Relaxed crystal structures

V3Al (Pm-3m), relaxed in r2SCAN:
{"group": "Pm-3m", "cell": {"a": 3.808}, "sites": [["Al", "1a", 0, 0, 0], ["V", "3c", 0, 0.5, 0.5]]}
